Relaxed structures: Fm-3m ZrO2(110) on F-43m TiPtSn(110)

3 cells of ZrO2(110) on 2 of TiPtSn(110), with [1-1-2] along [001]; the film is strained by −0.7% and −0.7% in the plane and +0.7% along its normal. The learned potential PET-MAD placed the film on the substrate, for up to three pairs of terminations. DFT then relaxed up to 6 Å on each side of the interface, with the rest of the substrate held and the rest of the film rigid, and the same atoms of each slab alone.

The interface (66 O, 22 Pt, 22 Sn, 22 Ti and 33 Zr atoms), relaxed in r2SCAN+rVV10:
165
Lattice="0 6.1785 0 -8.7377 0 0 0 0 56" pbc="T T F"
Sn -8.734 2.91 6.601
Sn -4.365 2.91 6.601
Pt -6.55 4.555 6.96
Pt -2.181 4.555 6.96
Ti -8.734 6.031 6.958
Ti -4.365 6.031 6.958
Sn -6.553 0.023 9.032
Sn -2.184 0.023 9.032
Pt -4.37 1.533 8.998
Pt -0.001 1.533 8.998
Ti -6.552 3.078 8.956
Ti -2.183 3.078 8.956
Sn -4.369 3.086 11.169
Sn 0 3.086 11.169
Pt -6.555 4.632 11.175
Pt -2.186 4.632 11.175
Ti -8.736 6.177 11.19
Ti -4.368 6.177 11.19
Sn -6.553 0 13.35
Sn -2.184 0 13.35
Pt -4.369 1.545 13.35
Pt 0 1.545 13.35
Ti -6.553 3.089 13.35
Ti -2.184 3.089 13.35
Ti -4.369 0 15.534
Ti 0 0 15.534
Sn -4.369 3.089 15.534
Sn 0 3.089 15.534
Pt -6.553 4.634 15.534
Pt -2.184 4.634 15.534
Sn -6.553 0 17.719
Sn -2.184 0 17.719
Pt -4.369 1.545 17.719
Pt 0 1.545 17.719
Ti -6.553 3.089 17.719
Ti -2.184 3.089 17.719
Ti -4.369 0 19.903
Ti 0 0 19.903
Sn -4.369 3.089 19.903
Sn 0 3.089 19.903
Pt -6.553 4.634 19.903
Pt -2.184 4.634 19.903
Sn -6.553 0 22.087
Sn -2.184 0 22.087
Pt -4.369 1.545 22.087
Pt 0 1.545 22.087
Ti -6.553 3.089 22.087
Ti -2.184 3.089 22.087
Sn -4.365 3.098 24.255
Sn 0 3.097 24.259
Pt -6.549 4.63 24.259
Pt -2.184 4.636 24.267
Ti -8.728 6.172 24.273
Ti -4.371 6.176 24.267
Sn -6.499 0.005 26.444
Sn -2.219 0.053 26.414
Pt -8.719 1.539 26.429
Pt -4.367 1.559 26.418
Ti -6.548 3.067 26.447
Ti -2.196 3.078 26.461
Sn -0.067 3.16 28.518
Ti -8.726 6.163 28.547
Sn -4.39 3.125 28.57
Pt -6.619 4.679 28.62
Pt -2.218 4.731 28.551
Ti -4.373 6.149 28.924
O -0.214 1.058 29.976
O -3.848 0.399 30.739
Zr -1.693 0.32 31.192
Zr -7.18 4.157 31.324
O -6.601 2.201 31.403
O -2.284 2.332 31.45
Zr -4.377 2.353 31.497
O -5.096 4.297 31.491
O -0.498 4.691 31.474
O -0.591 1.079 32.947
Zr -1.445 3.494 32.946
O -6.773 5.483 32.941
O -2.422 5.486 32.931
O -5.007 1.206 33.149
Zr -4.496 5.34 33.126
Zr -7.259 1.36 33.202
O -8.073 3.293 33.224
O -3.65 3.35 33.266
Zr -1.439 0.334 34.875
O -6.479 2.366 34.908
O -2.057 2.366 34.869
Zr -7.355 4.431 34.919
O -5.183 4.521 34.879
O -0.774 4.509 34.852
O -7.965 0.324 34.984
O -3.576 0.313 34.99
Zr -4.29 2.286 34.955
Zr -7.284 1.317 36.726
O -5.096 1.32 36.725
O -0.732 1.312 36.725
O -8.009 3.38 36.725
O -3.645 3.372 36.725
Zr -1.458 3.377 36.726
O -6.558 5.431 36.725
Zr -4.371 5.436 36.726
O -2.184 5.439 36.725
O -8.009 0.29 38.535
O -3.645 0.283 38.535
Zr -1.458 0.287 38.535
O -6.558 2.342 38.535
Zr -4.371 2.347 38.535
O -2.184 2.35 38.535
Zr -7.284 4.406 38.535
O -5.096 4.41 38.535
O -0.732 4.402 38.535
Zr -7.284 1.317 40.345
O -5.096 1.32 40.344
O -0.732 1.312 40.344
O -8.009 3.38 40.344
O -3.645 3.372 40.344
Zr -1.458 3.377 40.345
O -6.558 5.431 40.344
Zr -4.371 5.436 40.345
O -2.184 5.439 40.344
O -8.009 0.29 42.153
O -3.645 0.283 42.153
Zr -1.458 0.287 42.154
O -6.558 2.342 42.153
Zr -4.371 2.347 42.154
O -2.184 2.35 42.153
Zr -7.284 4.406 42.154
O -5.096 4.41 42.153
O -0.732 4.402 42.153
Zr -7.284 1.317 43.963
O -5.096 1.32 43.963
O -0.732 1.312 43.963
O -8.009 3.38 43.963
O -3.645 3.372 43.963
Zr -1.458 3.377 43.963
O -6.558 5.431 43.963
Zr -4.371 5.436 43.963
O -2.184 5.439 43.963
Zr -1.459 0.29 45.69
Zr -4.372 2.349 45.69
Zr -7.284 4.409 45.69
O -8.001 0.3 45.763
O -3.634 0.298 45.761
O -6.546 2.358 45.761
O -2.175 2.359 45.763
O -5.088 4.418 45.763
O -0.721 4.417 45.761
O -5.107 1.302 47.568
O -0.735 1.308 47.565
O -8.02 3.361 47.568
O -3.647 3.367 47.565
O -6.56 5.426 47.565
O -2.195 5.421 47.568
Zr -7.285 1.311 47.747
Zr -1.46 3.371 47.747
Zr -4.373 5.43 47.747
Zr -1.462 0.282 49.153
Zr -4.374 2.341 49.153
Zr -7.287 4.401 49.153
O -8.033 0.257 49.414
O -3.615 0.321 49.419
O -2.208 2.316 49.414
O -6.528 2.381 49.419
O -5.12 4.376 49.414
O -0.703 4.44 49.419

The strained slab of Fm-3m ZrO2(110) alone (66 O and 33 Zr atoms), relaxed in r2SCAN+rVV10:
99
Lattice="0 6.1785 0 -8.7377 0 0 0 0 32" pbc="T T F"
O -8.104 0.121 6.938
O -3.685 0.191 6.894
O -2.278 2.18 6.938
O -6.598 2.25 6.895
O -5.191 4.24 6.937
O -0.772 4.31 6.895
Zr -1.568 0.096 7.191
Zr -4.481 2.155 7.19
Zr -7.394 4.214 7.19
Zr -7.376 1.15 8.552
Zr -1.551 3.21 8.553
Zr -4.463 5.269 8.552
O -5.232 1.093 8.771
O -0.856 1.103 8.776
O -8.144 3.153 8.772
O -3.769 3.162 8.775
O -6.681 5.222 8.775
O -2.319 5.213 8.772
O -7.852 0.476 10.572
O -2.028 2.536 10.572
O -4.94 4.596 10.572
Zr -1.424 0.301 10.695
O -3.485 0.475 10.659
Zr -4.337 2.36 10.695
O -6.397 2.534 10.659
Zr -7.249 4.42 10.695
O -0.572 4.594 10.659
Zr -7.265 1.309 12.425
O -5.077 1.312 12.424
O -0.714 1.304 12.424
O -7.99 3.371 12.424
O -3.626 3.364 12.424
Zr -1.44 3.368 12.425
O -6.539 5.423 12.424
Zr -4.352 5.428 12.425
O -2.165 5.431 12.424
O -7.99 0.282 14.233
O -3.626 0.274 14.233
Zr -1.44 0.279 14.234
O -6.539 2.334 14.233
Zr -4.352 2.338 14.234
O -2.165 2.342 14.233
Zr -7.265 4.398 14.234
O -5.077 4.401 14.233
O -0.714 4.393 14.233
Zr -7.265 1.309 16.043
O -5.077 1.312 16.043
O -0.714 1.304 16.043
O -7.99 3.371 16.043
O -3.626 3.364 16.043
Zr -1.44 3.368 16.043
O -6.539 5.423 16.043
Zr -4.352 5.428 16.043
O -2.165 5.431 16.043
O -7.99 0.282 17.852
O -3.626 0.274 17.852
Zr -1.44 0.279 17.853
O -6.539 2.334 17.852
Zr -4.352 2.338 17.853
O -2.165 2.342 17.852
Zr -7.265 4.398 17.853
O -5.077 4.401 17.852
O -0.714 4.393 17.852
Zr -7.265 1.309 19.662
O -5.077 1.312 19.662
O -0.714 1.304 19.662
O -7.99 3.371 19.662
O -3.626 3.364 19.662
Zr -1.44 3.368 19.662
O -6.539 5.423 19.662
Zr -4.352 5.428 19.662
O -2.165 5.431 19.662
Zr -1.44 0.282 21.389
Zr -4.353 2.341 21.389
Zr -7.266 4.401 21.389
O -7.982 0.291 21.462
O -3.615 0.29 21.459
O -6.527 2.349 21.459
O -2.157 2.351 21.462
O -5.069 4.41 21.462
O -0.702 4.409 21.459
O -5.089 1.293 23.267
O -0.716 1.299 23.264
O -8.001 3.353 23.267
O -3.629 3.359 23.264
O -6.541 5.418 23.264
O -2.176 5.412 23.267
Zr -7.266 1.303 23.446
Zr -1.441 3.362 23.446
Zr -4.354 5.422 23.446
Zr -1.443 0.274 24.852
Zr -4.356 2.333 24.852
Zr -7.268 4.393 24.852
O -8.014 0.248 25.113
O -3.597 0.313 25.118
O -2.189 2.308 25.113
O -6.509 2.372 25.118
O -5.101 4.367 25.113
O -0.684 4.432 25.118
